Relaxed structures from a DFT study of these cases:
- C on O's site with added F near the interface of amorphous SiO2 on amorphous InGaZnO4 (model 2)
- C on O's site near the interface of amorphous SiO2 on amorphous InGaZnO4 (model 2)

They can include metastable forms and reference structures, such as a clean host or a free molecule. Learned potentials proposed many of the starting structures, and made any amorphous part.

A periodic cell (CGa20In20O149Si35Zn20, charge +3, net moment 1 μB), relaxed in r2SCAN:
245
Lattice="11 0 0 0 11 0 0 0 26.7144" pbc="T T T"
O 3.793 9.076 0.163
Zn 10.559 3.339 0.385
O 6.68 1.215 0.524
O 7.449 3.646 0.543
O 6.772 6.714 0.641
O 7.006 9.273 0.928
Zn 5.7 10.615 0.899
O 9.811 10.45 0.987
Ga 2.684 10.476 1.097
Zn 2.792 7.604 1.224
O 10.05 7.693 1.26
Zn 0.046 0.812 1.422
Zn 8.372 0.758 1.379
Zn 2.478 2.855 1.376
Zn 0.155 6.098 1.459
O 0.936 4.128 1.664
O 3.965 6.231 1.703
O 1.585 9.144 1.799
O 9.657 2.302 1.915
O 1.864 1.026 1.957
O 9.189 5.261 2.003
O 4.253 10.818 2.044
In 8.878 9.031 2.333
In 5.823 6.585 2.498
In 7.981 3.424 2.676
O 1.354 6.688 2.96
O 3.262 3.301 3.095
O 8.352 10.92 3.241
In 2.966 5.41 3.399
O 7.618 7.61 3.351
O 6.62 2.082 3.548
In 0.143 3.523 3.486
O 6.929 5.077 3.584
Ga 1.244 8.446 3.584
Ga 8.697 5.997 3.692
Ga 4.333 10.243 3.772
Zn 2.23 1.43 3.867
Zn 4.853 2.603 3.961
O 10.58 9.381 3.97
O 3.047 9.003 4.244
Zn 10.077 0.36 4.316
O 4.658 6.301 4.318
O 0.454 1.71 4.414
O 9.396 4.134 4.377
O 5.967 10.032 4.539
Ga 7.166 0.621 4.604
O 3.892 0.868 4.572
Zn 6.845 8.367 5.018
O 1.621 4.596 5.099
O 9.637 6.848 5.098
Ga 5.864 5.218 5.253
O 1.189 7.788 5.522
O 8.783 1.194 5.573
O 4.653 3.76 5.649
Ga 9.998 8.642 5.622
Ga 2.894 8.342 6.019
O 8.253 9.266 6.041
In 0.298 5.943 6.131
O 7.243 4.315 6.242
O 6.572 6.806 6.241
In 9.227 3.151 6.334
Ga 2.882 3.786 6.25
O 6.313 1.126 6.362
In 4.355 0.543 6.63
O 0.245 10.873 6.614
O 2.671 1.972 6.741
O 3.681 6.992 6.976
C 0.047 9.671 7.046
Ga 7.996 5.855 7.134
O 3.243 9.824 7.067
O 9.696 5.03 7.219
Zn 6.298 2.962 7.295
Zn 8.044 0.632 7.365
Ga 1.022 1.417 7.437
O 0.008 2.885 7.52
Ga 7.949 8.864 7.836
Zn 5.404 7.19 7.895
O 2.805 4.357 7.998
O 8.114 2.451 8.114
O 8.861 7.311 8.11
O 0.611 9.288 8.114
O 0.948 6.26 8.18
Ga 2.827 6.197 8.428
O 6.259 8.732 8.61
O 4.386 0.741 8.724
O 8.526 10.365 8.67
Zn 3.388 2.654 8.81
Zn 0 4.474 8.824
O 7.091 5.596 8.835
O 5.416 3.242 8.986
In 2.94 10.179 9.121
O 1.584 0.966 9.151
Ga 0.536 7.79 9.438
O 4.409 6.207 9.554
O 2.455 7.855 9.656
Ga 5.696 4.852 9.838
Ga 8.687 6.182 9.752
Ga 8.604 2.661 9.869
O 9.955 1.459 10.161
O 9.316 4.361 10.197
Zn 9.63 10.562 10.239
O 10.391 6.696 10.318
In 5.311 1.512 10.472
Ga 0.693 1.874 10.537
In 6.714 8.945 10.636
O 0.959 3.747 10.667
O 0.013 9.223 10.69
O 3.549 2.61 10.758
O 7.319 2.11 11.106
O 7.861 7.149 11.109
O 3.254 10.443 11.105
Ga 3.592 7.209 11.178
O 5.847 10.722 11.407
Ga 2.632 3.904 11.6
O 5.983 4.799 11.632
O 8.441 9.761 11.622
Zn 10.512 4.769 11.862
O 5.251 7.962 11.853
O 3.105 5.63 12.04
In 1.426 10.051 11.987
O 0.894 1.098 12.165
In 9.661 7.994 12.192
O 2.674 8.211 12.498
In 7.421 0.372 12.648
Zn 6.964 3.436 12.623
In 6.718 6.411 12.782
O 10.729 6.34 12.906
In 4.26 9.714 12.899
O 2.453 3.509 13.373
O 6.104 1.976 13.495
O 10.294 3.522 13.528
O 8.054 4.793 13.508
Zn 1.299 7.165 13.454
O 0.291 9.025 13.591
O 9.032 0.748 13.786
O 8.159 7.628 13.767
In 0.853 2.165 13.929
O 2.425 10.505 13.944
In 3.4 5.136 14.207
O 5.643 10.605 14.174
O 5.231 6.257 14.34
Si 9.165 4.149 14.544
Si 1.142 9.894 14.714
Si 5.551 1.127 14.783
Si 9.497 0.028 15.133
O 0.151 0.131 15.097
O 4.06 1.597 15.175
O 2.16 6.546 15.158
Si 8.18 8.132 15.312
O 8.905 9.553 15.276
O 8.298 3.05 15.358
O 4.042 8.269 15.607
O 1.585 2.579 15.739
O 9.867 5.039 15.712
Si 5.299 7.239 15.677
O 6.615 8.127 15.747
O 1.497 8.98 15.983
O 6.526 1.296 16.065
Si 3.109 2.476 16.139
O 3.842 4.03 16.137
Si 2.572 7.787 16.158
O 8.948 7.289 16.429
O 9.106 0.807 16.473
Si 7.964 1.934 16.475
O 5.091 6.226 16.911
Si 9.439 5.885 17.039
Si 4.661 4.753 17.41
O 3.166 1.931 17.639
O 2.685 7.436 17.703
O 5.961 3.913 17.766
O 8.239 5.169 17.852
O 8.049 2.516 17.966
O 10.617 6.185 18.103
O 0.78 0.723 18.4
Si 7.431 3.912 18.456
O 3.712 4.789 18.689
Si 2.048 1.71 18.782
O 9.913 9.723 19.245
O 1.421 3.119 19.253
Si 2.675 7.829 19.279
O 3.067 9.372 19.512
Si 10.897 10.997 19.565
Si 10.901 6.494 19.681
O 1.216 7.418 19.813
O 2.942 1.013 19.944
O 7.395 3.915 20.055
O 3.755 6.958 20.096
Si 3.826 5.356 20.215
O 9.969 1.067 20.38
O 0.086 5.066 20.442
O 9.739 7.368 20.405
Si 2.606 10.547 20.533
Si 1.237 3.94 20.63
Si 9.339 8.923 20.579
O 1.008 10.452 20.628
O 5.198 4.999 20.923
O 7.748 8.971 20.943
O 2.605 4.707 21.034
Si 6.608 4.401 21.374
Si 9.448 0.5 21.815
O 0.966 2.841 21.788
O 9.869 9.886 21.838
O 7.828 0.446 21.943
O 3.227 10.435 21.998
O 7.465 5.537 22.108
Si 7.298 9.911 22.209
O 5.704 9.787 22.289
O 6.333 3.161 22.376
O 10.106 1.399 22.986
Si 4.483 10.57 22.97
Si 0.503 2.189 23.169
O 4.953 1.078 23.271
O 9.716 4.886 23.333
O 8.996 7.299 23.349
Si 8.363 5.805 23.409
Si 5.579 2.509 23.615
O 7.875 9.573 23.706
O 1.516 1.162 23.955
O 4.289 3.404 24.121
O 0.509 3.371 24.284
O 1.044 5.938 24.273
Si 8.981 8.572 24.333
Si 10.864 4.831 24.434
O 4.041 9.917 24.386
O 7.576 5.477 24.764
O 3.285 7.374 24.848
O 10.415 9.133 24.765
O 6.586 2.428 24.904
Si 4.17 8.645 25.345
Si 2.181 6.307 25.36
O 5.739 8.255 25.428
Si 1.479 1.201 25.569
Si 3.705 3.531 25.6
O 2.918 4.914 25.833
O 8.335 8.005 25.764
O 10.289 4.907 25.996
O 2.672 2.304 26.094
O 1.757 10.724 26.208
O 0.142 1.696 26.328
Si 6.41 2.653 26.493
Si 6.912 8.104 26.506
O 1.42 6.997 26.639
O 4.89 3.265 26.71
In 8.345 5.52 26.651
In 0.071 8.969 26.666

A periodic cell (CGa20In20O149Si35Zn20, charge +2), relaxed in r2SCAN:
245
Lattice="11 0 0 0 11 0 0 0 26.7144" pbc="T T T"
O 3.787 8.946 0.11
Zn 10.514 3.279 0.386
O 7.482 3.701 0.518
O 6.749 1.251 0.56
O 6.833 6.789 0.642
O 7.054 9.336 0.893
Ga 2.767 10.378 1.047
O 9.883 10.394 0.961
Zn 2.865 7.46 1.14
O 10.004 7.542 1.073
Zn 5.811 10.724 1.144
Zn 8.457 0.711 1.366
Zn 2.404 2.818 1.355
Zn 0.223 6.051 1.426
Zn 0.107 0.76 1.495
O 1.6 9.058 1.622
O 0.877 4.094 1.678
O 4.044 6.098 1.659
O 1.969 0.929 1.914
O 9.63 2.256 1.868
O 9.195 5.197 2.033
O 4.285 10.506 2.132
In 8.933 8.97 2.26
In 5.863 6.63 2.47
In 7.972 3.397 2.646
O 1.493 6.669 2.867
O 3.206 3.276 3.036
O 8.401 10.914 3.265
In 3.069 5.387 3.434
O 7.665 7.622 3.35
Ga 1.314 8.433 3.385
O 6.575 2.075 3.488
In 0.149 3.59 3.562
O 6.904 5.083 3.597
O 10.635 9.226 3.64
Ga 8.665 5.949 3.68
Zn 2.254 1.372 3.847
Zn 4.815 2.615 3.926
Ga 4.349 10.124 3.938
O 0.444 1.673 4.21
O 4.688 6.515 4.24
O 2.837 9.102 4.303
Zn 9.983 0.436 4.393
O 9.309 4.023 4.392
O 3.93 0.84 4.535
O 6.095 10.015 4.486
Ga 7.128 0.672 4.604
O 9.821 6.706 4.849
O 1.534 4.652 5.034
Zn 7.104 8.454 5.097
Ga 5.788 5.357 5.235
O 4.473 3.992 5.34
Ga 10.267 8.521 5.318
O 8.661 1.262 5.647
O 0.982 7.793 5.648
O 10.908 10.42 5.959
O 8.674 9.03 6.094
Ga 2.841 3.896 6.211
Ga 2.644 8.528 6.153
In 0.175 5.851 6.252
O 6.469 6.926 6.254
O 6.203 1.2 6.363
In 8.997 3.322 6.405
O 6.985 4.394 6.364
O 2.601 2.087 6.53
In 4.216 0.636 6.647
O 4.137 9.543 6.728
C 0.76 10.861 6.785
O 3.462 6.991 6.857
O 1.718 10.128 7.187
O 10.951 3.267 7.304
O 9.355 5.303 7.3
Zn 7.885 0.571 7.41
Ga 0.95 1.739 7.417
Zn 6.221 2.939 7.413
Ga 7.593 5.932 7.443
Zn 5.18 7.91 7.368
O 2.864 4.454 7.925
Ga 9.204 8.778 7.921
O 8.061 2.436 8.148
O 0.829 6.13 8.235
Ga 2.732 6.301 8.425
O 8.021 7.477 8.559
O 4.242 0.681 8.703
O 8.268 10.241 8.713
Zn 10.921 4.552 8.931
Zn 3.211 2.837 8.978
O 5.248 3.173 9.008
O 1.582 1.735 9.143
O 7.07 5.233 9.132
Ga 0.304 8.127 9.149
O 5.267 8.591 9.141
O 2.226 8.083 9.151
In 3.522 9.758 9.162
O 4.029 5.999 9.829
Ga 8.467 2.796 9.91
Ga 8.622 6.198 9.918
Ga 5.478 4.759 9.971
O 9.849 1.609 10.202
O 0.267 9.764 10.198
Zn 9.585 10.693 10.16
O 9.38 4.43 10.275
O 10.262 7.097 10.329
In 6.892 8.867 10.361
In 5.09 1.386 10.516
Ga 0.573 2.056 10.621
O 3.668 2.857 10.917
O 0.935 3.9 10.899
O 7.183 2.183 11.1
O 3.415 10.689 11.074
O 7.808 7.101 11.296
O 5.976 10.642 11.289
Ga 3.836 7.041 11.362
O 8.548 9.723 11.554
Ga 2.595 3.971 11.803
O 5.783 4.856 11.79
In 1.507 10.177 11.767
Zn 10.476 4.73 12.032
O 5.337 7.928 12.051
O 2.673 8.281 12.12
O 0.894 1.18 12.175
In 9.62 7.974 12.292
O 2.985 5.708 12.381
In 7.445 0.359 12.543
Zn 6.803 3.447 12.647
In 4.34 9.725 12.772
O 10.746 6.341 12.94
In 6.699 6.42 12.929
Zn 1.444 7.098 13.174
O 0.329 9.038 13.351
O 6.13 1.913 13.536
O 2.482 3.459 13.55
O 8.034 4.739 13.521
O 10.268 3.456 13.641
O 8.955 0.695 13.806
O 2.464 10.445 13.808
O 8.184 7.59 13.924
In 0.869 2.131 14.009
O 5.67 10.535 14.147
In 3.419 5.089 14.403
O 5.261 6.211 14.516
Si 1.15 9.853 14.528
Si 9.11 4.114 14.598
Si 5.606 1.03 14.802
O 0.163 0.088 14.963
Si 9.512 0.002 15.124
O 2.148 6.583 15.097
O 4.129 1.514 15.252
Si 8.185 8.125 15.448
O 8.956 9.53 15.392
O 8.221 3.066 15.45
O 9.823 5.045 15.732
O 4.039 8.264 15.696
O 1.626 2.434 15.844
Si 5.294 7.24 15.809
O 1.46 8.983 15.844
O 6.618 8.124 15.899
O 6.597 1.15 16.087
Si 2.523 7.801 16.118
Si 3.163 2.381 16.201
O 3.864 3.963 16.225
O 9.224 0.852 16.454
Si 7.986 1.877 16.513
O 8.931 7.282 16.585
O 5.041 6.224 17.049
Si 9.457 5.852 17.093
Si 4.686 4.71 17.482
O 3.249 1.878 17.716
O 2.552 7.453 17.678
O 6.012 3.89 17.77
O 8.311 5.088 17.938
O 8.037 2.422 18.026
O 10.676 6.127 18.121
O 0.83 0.694 18.41
Si 7.46 3.845 18.499
Si 2.09 1.683 18.819
O 3.752 4.676 18.77
O 9.94 9.695 19.214
O 1.456 3.093 19.282
Si 2.655 7.801 19.258
O 3.068 9.339 19.511
Si 10.926 10.963 19.551
Si 10.918 6.452 19.699
O 1.229 7.377 19.872
O 2.95 0.983 20.005
O 3.767 6.923 20.028
O 7.375 3.882 20.096
Si 3.834 5.332 20.256
O 9.996 1.041 20.354
O 9.737 7.335 20.38
O 0.085 5.026 20.47
Si 9.347 8.894 20.539
Si 2.611 10.502 20.549
O 1.013 10.405 20.631
Si 1.25 3.915 20.657
O 7.752 8.952 20.884
O 5.196 5.012 21.007
O 2.599 4.711 21.076
Si 6.609 4.384 21.418
Si 9.455 0.471 21.779
O 0.98 2.809 21.807
O 9.866 9.855 21.801
O 7.833 0.431 21.872
O 3.23 10.377 22.012
Si 7.305 9.896 22.15
O 7.467 5.511 22.162
O 5.713 9.759 22.237
O 6.35 3.121 22.391
O 10.11 1.349 22.966
Si 4.503 10.525 22.959
Si 0.504 2.139 23.175
O 4.99 1.026 23.273
O 9.729 4.872 23.339
O 9.02 7.299 23.328
Si 8.389 5.807 23.442
Si 5.609 2.457 23.63
O 7.897 9.581 23.642
O 1.525 1.127 23.957
O 4.316 3.348 24.124
O 1.081 5.859 24.215
O 0.475 3.306 24.298
Si 9.008 8.595 24.287
Si 10.879 4.785 24.436
O 4.069 9.864 24.365
O 10.451 9.142 24.708
O 7.649 5.516 24.828
O 3.335 7.302 24.757
O 6.626 2.394 24.91
Si 2.222 6.251 25.289
Si 4.199 8.576 25.301
O 5.774 8.224 25.382
Si 1.516 1.161 25.575
Si 3.743 3.491 25.607
O 8.352 8.085 25.721
O 2.954 4.875 25.805
O 10.336 4.872 26.002
O 2.699 2.281 26.091
O 1.842 10.684 26.159
O 0.2 1.646 26.373
Si 6.465 2.673 26.496
Si 6.938 8.164 26.476
O 1.46 6.941 26.559
In 0.123 8.914 26.605
O 4.93 3.239 26.707
In 8.456 5.626 26.711

A periodic cell (CGa20In20O149Si35Zn20, charge +2), relaxed in r2SCAN:
245
Lattice="11 0 0 0 11 0 0 0 26.7144" pbc="T T T"
In 8.48 5.654 0.019
O 3.757 8.88 0.096
Zn 10.531 3.231 0.348
O 6.769 1.262 0.545
O 7.474 3.717 0.522
O 6.828 6.79 0.65
O 7.032 9.338 0.867
O 9.958 7.48 1.025
Ga 2.773 10.31 1.041
O 9.892 10.353 0.954
Zn 2.828 7.409 1.129
Zn 5.828 10.762 1.166
Zn 8.479 0.678 1.331
Zn 2.433 2.751 1.349
Zn 0.203 5.987 1.387
Zn 0.134 0.701 1.51
O 4.024 6.044 1.619
O 1.576 9.018 1.633
O 0.899 4.022 1.661
O 9.636 2.232 1.848
O 2.006 0.873 1.899
O 9.218 5.156 2.048
O 4.306 10.429 2.122
In 8.885 8.925 2.212
In 5.824 6.573 2.455
In 7.956 3.345 2.627
O 1.473 6.613 2.787
O 3.228 3.214 3.038
O 8.362 10.854 3.217
O 7.622 7.583 3.33
In 3.017 5.315 3.367
Ga 1.3 8.356 3.406
O 6.582 2.011 3.486
In 0.097 3.455 3.497
O 6.887 5.025 3.569
O 10.586 9.199 3.609
Ga 8.617 5.905 3.657
Zn 2.256 1.295 3.853
Zn 4.828 2.556 3.935
Ga 4.351 10.065 3.931
O 0.418 1.524 4.11
O 4.644 6.383 4.22
O 2.861 9.028 4.281
Zn 9.995 0.265 4.371
O 9.301 3.929 4.382
O 3.938 0.783 4.53
O 6.079 9.952 4.541
Ga 7.137 0.597 4.592
O 9.656 6.657 4.923
O 1.507 4.555 4.985
Zn 7.116 8.389 5.111
Ga 5.775 5.287 5.228
Ga 10.227 8.453 5.269
O 4.518 3.87 5.411
O 0.949 7.642 5.389
O 8.695 1.109 5.639
O 0.112 10.244 6.037
O 8.687 9.057 6.083
Ga 2.834 3.854 6.173
In 0.16 5.786 6.156
O 6.436 6.875 6.248
Ga 2.518 8.547 6.158
O 6.222 1.178 6.344
O 7.021 4.353 6.33
In 8.996 3.181 6.368
O 2.557 2.046 6.466
In 4.226 0.649 6.649
C 1.179 10.025 6.687
O 3.398 7.021 6.819
O 4.013 9.58 6.841
O 10.904 3.06 7.33
O 9.393 5.154 7.269
Zn 5.124 7.899 7.333
Zn 7.843 0.51 7.421
Zn 6.204 2.929 7.39
Ga 7.629 5.869 7.402
Ga 1.092 1.729 7.579
O 1.52 10.865 7.592
O 2.846 4.469 7.87
Ga 9.225 8.774 7.909
O 8.032 2.381 8.143
O 0.798 6.107 8.146
Ga 2.69 6.316 8.389
O 8.101 7.399 8.462
O 4.312 0.707 8.702
O 8.25 10.193 8.741
Zn 10.787 4.563 8.794
O 5.25 3.226 8.985
Zn 3.247 3.006 9.07
O 7.084 5.226 9.117
O 2.189 8.11 9.108
O 5.288 8.578 9.117
In 3.55 9.775 9.133
Ga 0.285 8.141 9.176
O 1.669 1.886 9.29
O 3.996 6.014 9.814
Ga 8.466 2.792 9.893
Ga 8.612 6.205 9.909
Ga 5.484 4.799 9.969
O 9.875 1.625 10.186
Zn 9.568 10.718 10.182
O 9.389 4.424 10.254
O 10.275 7.057 10.323
O 0.197 9.71 10.311
In 6.874 8.915 10.373
In 5.096 1.422 10.509
Ga 0.553 2.142 10.706
O 3.783 2.978 10.982
O 0.961 3.947 11.017
O 3.407 10.714 11.046
O 7.187 2.206 11.1
O 7.816 7.154 11.264
O 5.963 10.678 11.303
Ga 3.839 7.059 11.359
O 8.525 9.764 11.577
O 5.821 4.925 11.777
In 1.515 10.219 11.781
Ga 2.622 4.001 11.874
Zn 10.491 4.809 12.028
O 5.342 7.963 12.037
O 2.678 8.31 12.103
O 0.897 1.214 12.222
In 9.645 8.033 12.266
O 3.015 5.746 12.42
In 7.431 0.388 12.576
Zn 6.802 3.49 12.637
In 4.346 9.76 12.758
In 6.723 6.476 12.925
O 10.748 6.408 12.957
Zn 1.457 7.147 13.196
O 0.357 9.073 13.382
O 6.135 1.964 13.549
O 8.044 4.783 13.512
O 2.523 3.491 13.619
O 10.274 3.497 13.639
O 8.975 0.723 13.803
O 2.495 10.474 13.812
O 8.2 7.651 13.912
In 0.873 2.189 14.046
O 5.683 10.58 14.137
In 3.451 5.145 14.44
O 5.293 6.262 14.526
Si 1.181 9.896 14.547
Si 9.112 4.148 14.592
Si 5.611 1.07 14.809
O 0.188 0.13 14.975
Si 9.536 0.042 15.126
O 2.172 6.64 15.114
O 4.133 1.538 15.269
O 8.21 3.103 15.434
Si 8.218 8.163 15.446
O 8.981 9.571 15.408
O 9.832 5.059 15.736
O 4.076 8.302 15.731
Si 5.33 7.276 15.829
O 1.631 2.464 15.885
O 6.656 8.155 15.919
O 1.504 9.043 15.873
O 6.607 1.182 16.092
Si 2.555 7.85 16.143
Si 3.174 2.414 16.218
O 3.888 3.991 16.24
O 9.242 0.904 16.447
Si 7.995 1.918 16.506
O 8.979 7.312 16.569
Si 9.466 5.875 17.091
O 5.072 6.246 17.058
Si 4.69 4.742 17.505
O 3.266 1.908 17.734
O 2.575 7.479 17.698
O 5.998 3.914 17.841
O 8.293 5.135 17.923
O 8.051 2.469 18.017
O 10.682 6.122 18.129
O 0.845 0.703 18.413
Si 7.473 3.882 18.512
Si 2.099 1.697 18.827
O 3.714 4.729 18.762
O 9.956 9.697 19.204
O 1.454 3.1 19.298
Si 2.662 7.816 19.281
O 3.072 9.354 19.534
Si 10.933 10.972 19.548
Si 10.924 6.455 19.705
O 1.229 7.387 19.878
O 2.958 0.998 20.015
O 7.433 3.911 20.113
O 3.764 6.94 20.07
O 9.989 1.043 20.344
Si 3.829 5.344 20.263
O 9.735 7.336 20.374
O 0.094 5.036 20.486
Si 9.348 8.896 20.522
O 1.014 10.427 20.641
Si 2.612 10.521 20.563
Si 1.254 3.919 20.674
O 7.75 8.954 20.857
O 5.207 4.995 20.968
O 2.608 4.708 21.094
Si 6.614 4.38 21.417
Si 9.447 0.467 21.766
O 0.979 2.813 21.823
O 9.861 9.852 21.788
O 7.825 0.426 21.858
O 3.226 10.399 22.028
Si 7.298 9.889 22.128
O 7.428 5.51 22.201
O 5.706 9.749 22.22
O 6.34 3.101 22.367
O 10.102 1.335 22.959
Si 4.508 10.512 22.967
Si 0.497 2.119 23.178
O 5.016 1.002 23.305
O 9.701 4.841 23.349
O 9.022 7.281 23.335
Si 8.376 5.796 23.464
Si 5.618 2.449 23.624
O 7.89 9.567 23.618
O 1.519 1.101 23.951
O 4.317 3.332 24.111
O 1.064 5.824 24.187
O 0.449 3.272 24.315
Si 8.997 8.587 24.279
Si 10.862 4.756 24.433
O 4.067 9.835 24.363
O 3.316 7.269 24.72
O 10.44 9.133 24.704
O 6.644 2.42 24.899
O 7.655 5.518 24.861
Si 2.205 6.221 25.259
Si 4.178 8.535 25.285
O 5.752 8.179 25.367
Si 1.525 1.114 25.57
Si 3.735 3.467 25.591
O 8.327 8.095 25.71
O 2.932 4.844 25.781
O 10.341 4.85 26.009
O 2.706 2.242 26.075
O 1.853 10.636 26.147
O 0.211 1.588 26.38
Si 6.472 2.688 26.485
O 1.436 6.914 26.524
Si 6.912 8.153 26.463
In 0.121 8.874 26.595
O 4.925 3.227 26.694

A periodic cell (CGa20In20O149Si35Zn20, charge +2), relaxed in r2SCAN:
245
Lattice="11 0 0 0 11 0 0 0 26.7144" pbc="T T T"
O 3.775 8.872 0.084
Zn 10.569 3.268 0.319
O 7.419 3.721 0.507
O 6.791 1.258 0.577
O 6.822 6.8 0.668
O 7.113 9.362 0.851
Ga 2.872 10.312 1.031
O 9.996 10.434 1.031
Zn 2.829 7.427 1.127
O 10.062 7.622 1.135
Zn 8.571 0.735 1.297
Zn 2.479 2.796 1.319
Zn 5.923 10.772 1.317
Zn 0.185 6.043 1.394
O 0.931 4.074 1.65
O 4.005 6.057 1.631
Zn 0.244 0.763 1.676
O 1.635 9.065 1.653
O 2.213 0.895 1.839
O 9.608 2.339 1.799
O 9.197 5.205 1.974
In 8.915 9 2.233
O 4.396 10.245 2.176
In 5.799 6.613 2.465
In 7.927 3.356 2.604
O 1.449 6.663 2.845
O 3.242 3.238 3.035
O 8.372 10.881 3.211
O 7.643 7.623 3.346
In 0.06 3.458 3.438
In 2.988 5.332 3.371
Ga 1.327 8.425 3.39
O 6.584 2.008 3.478
O 6.872 5.049 3.543
Ga 8.591 5.932 3.574
O 0.412 1.428 3.737
Zn 2.305 1.323 3.817
O 10.653 9.282 3.755
Zn 4.841 2.573 3.92
Ga 4.362 10.046 4.004
O 4.628 6.394 4.229
O 9.271 3.884 4.335
O 2.824 9.06 4.341
Zn 10.056 0.211 4.472
O 3.973 0.793 4.519
Ga 7.17 0.616 4.593
O 6.107 9.972 4.602
O 9.717 6.533 4.84
O 1.511 4.516 4.954
Zn 7.144 8.421 5.133
Ga 5.764 5.294 5.221
Ga 10.193 8.272 5.231
O 4.526 3.855 5.408
O 8.732 1.106 5.642
O 0.903 7.645 5.561
O 8.79 9.052 6.078
Ga 2.83 3.804 6.153
In 0.19 5.689 6.194
O 6.436 6.909 6.23
Ga 2.455 8.607 6.198
O 7.016 4.382 6.321
O 0.438 10.986 6.269
O 6.254 1.215 6.351
O 2.515 1.991 6.42
In 8.976 3.223 6.351
In 4.261 0.687 6.648
O 3.372 7.086 6.839
O 4.003 9.623 6.797
C 1.271 10.207 6.886
O 10.923 3.131 7.187
O 9.377 5.197 7.274
Zn 5.106 7.942 7.3
Zn 7.869 0.536 7.427
Zn 6.213 2.967 7.409
Ga 7.624 5.918 7.385
Ga 0.985 1.658 7.467
O 2.949 4.465 7.824
Ga 9.276 8.785 7.936
O 1.656 10.706 7.998
O 8.046 2.401 8.135
O 0.839 6.034 8.164
Ga 2.718 6.296 8.389
O 8.105 7.437 8.457
O 4.267 0.772 8.703
O 8.295 10.213 8.716
Zn 10.805 4.532 8.848
Zn 3.239 2.952 9.018
O 5.275 3.226 9.02
O 7.057 5.265 9.081
O 5.269 8.636 9.075
In 3.504 9.8 9.121
O 1.531 2.045 9.167
Ga 0.29 8.025 9.214
O 2.183 8.054 9.191
O 4.009 6.019 9.817
Ga 8.47 2.731 9.903
Ga 8.588 6.162 9.881
Ga 5.486 4.815 9.968
O 9.88 1.558 10.163
O 9.355 4.358 10.248
Zn 9.54 10.674 10.229
O 10.291 6.862 10.275
In 6.815 8.887 10.391
In 5.11 1.453 10.503
O 0.009 9.44 10.584
Ga 0.545 2.141 10.686
O 3.705 2.927 10.947
O 0.932 3.944 11.034
O 3.325 10.692 11.025
O 7.19 2.171 11.114
O 7.835 7.144 11.239
O 5.893 10.687 11.31
Ga 3.81 7.066 11.359
O 8.428 9.755 11.581
O 5.841 4.907 11.771
In 1.479 10.178 11.819
Ga 2.608 3.998 11.86
Zn 10.471 4.836 12.014
O 5.344 7.962 12
O 0.882 1.194 12.192
In 9.683 8.061 12.182
O 2.69 8.307 12.171
O 3.011 5.736 12.41
In 7.381 0.361 12.603
Zn 6.824 3.482 12.645
In 4.324 9.773 12.742
O 10.74 6.435 12.938
In 6.745 6.478 12.909
Zn 1.438 7.164 13.26
O 8.06 4.784 13.506
O 0.377 9.052 13.464
O 6.112 1.973 13.555
O 2.536 3.481 13.607
O 10.282 3.49 13.625
O 8.974 0.692 13.78
O 2.496 10.506 13.827
O 8.22 7.666 13.872
In 0.882 2.18 14.022
O 5.669 10.585 14.133
In 3.453 5.144 14.427
O 5.299 6.258 14.504
Si 9.124 4.134 14.584
Si 1.204 9.911 14.591
Si 5.593 1.075 14.815
O 0.193 0.142 14.985
Si 9.539 0.032 15.114
O 2.187 6.649 15.13
O 4.118 1.534 15.283
O 8.202 3.089 15.408
Si 8.245 8.149 15.414
O 8.995 9.563 15.414
O 9.848 5.021 15.744
O 4.105 8.298 15.738
Si 5.351 7.262 15.816
O 1.615 2.472 15.87
O 6.685 8.128 15.899
O 1.557 9.074 15.92
O 6.598 1.179 16.09
Si 3.153 2.419 16.219
O 3.871 3.993 16.238
Si 2.586 7.856 16.161
O 9.234 0.897 16.431
Si 7.992 1.911 16.489
O 9.011 7.291 16.529
O 5.09 6.23 17.044
Si 9.471 5.859 17.083
Si 4.688 4.734 17.498
O 3.239 1.916 17.736
O 2.608 7.46 17.71
O 5.991 3.892 17.824
O 8.276 5.139 17.905
O 8.062 2.47 17.996
O 10.673 6.104 18.14
O 0.827 0.7 18.427
Si 7.468 3.876 18.49
Si 2.084 1.691 18.837
O 3.722 4.727 18.764
O 9.944 9.692 19.227
O 1.442 3.088 19.324
Si 2.673 7.801 19.292
O 3.076 9.341 19.542
Si 10.923 10.965 19.565
Si 10.926 6.444 19.712
O 1.235 7.372 19.874
O 2.953 0.985 20.015
O 7.426 3.89 20.09
O 3.77 6.928 20.091
Si 3.833 5.33 20.271
O 9.983 1.034 20.37
O 9.745 7.329 20.39
O 0.095 5.031 20.503
Si 9.351 8.885 20.548
O 1.012 10.413 20.648
Si 2.61 10.509 20.566
Si 1.25 3.912 20.698
O 7.757 8.93 20.893
O 5.207 4.967 20.98
O 2.612 4.695 21.102
Si 6.631 4.375 21.401
Si 9.441 0.457 21.793
O 9.864 9.844 21.815
O 7.82 0.401 21.896
O 0.971 2.821 21.861
O 3.228 10.388 22.03
O 7.468 5.529 22.13
O 5.71 9.727 22.24
Si 7.303 9.862 22.165
O 6.396 3.114 22.386
O 10.081 1.342 22.981
Si 4.512 10.512 22.963
Si 0.476 2.121 23.21
O 5.014 1.012 23.263
O 9.714 4.836 23.328
O 9.055 7.268 23.341
Si 8.386 5.79 23.419
Si 5.636 2.444 23.612
O 7.889 9.53 23.657
O 1.482 1.09 23.978
O 4.345 3.344 24.092
O 1.078 5.823 24.19
Si 9.015 8.56 24.305
O 0.423 3.272 24.353
Si 10.862 4.773 24.43
O 4.082 9.844 24.367
O 3.343 7.266 24.722
O 10.436 9.147 24.738
O 7.608 5.481 24.782
O 6.636 2.369 24.907
Si 2.22 6.228 25.263
Si 4.209 8.537 25.278
O 5.787 8.2 25.376
Si 1.529 1.102 25.598
Si 3.739 3.462 25.563
O 8.361 8.005 25.729
O 2.948 4.844 25.772
O 2.714 2.244 26.036
O 10.312 4.892 25.995
O 1.867 10.615 26.151
O 0.262 1.593 26.467
Si 6.45 2.652 26.486
O 1.449 6.923 26.526
Si 6.945 8.161 26.478
In 0.17 8.968 26.62
O 4.908 3.197 26.687
In 8.39 5.584 26.664
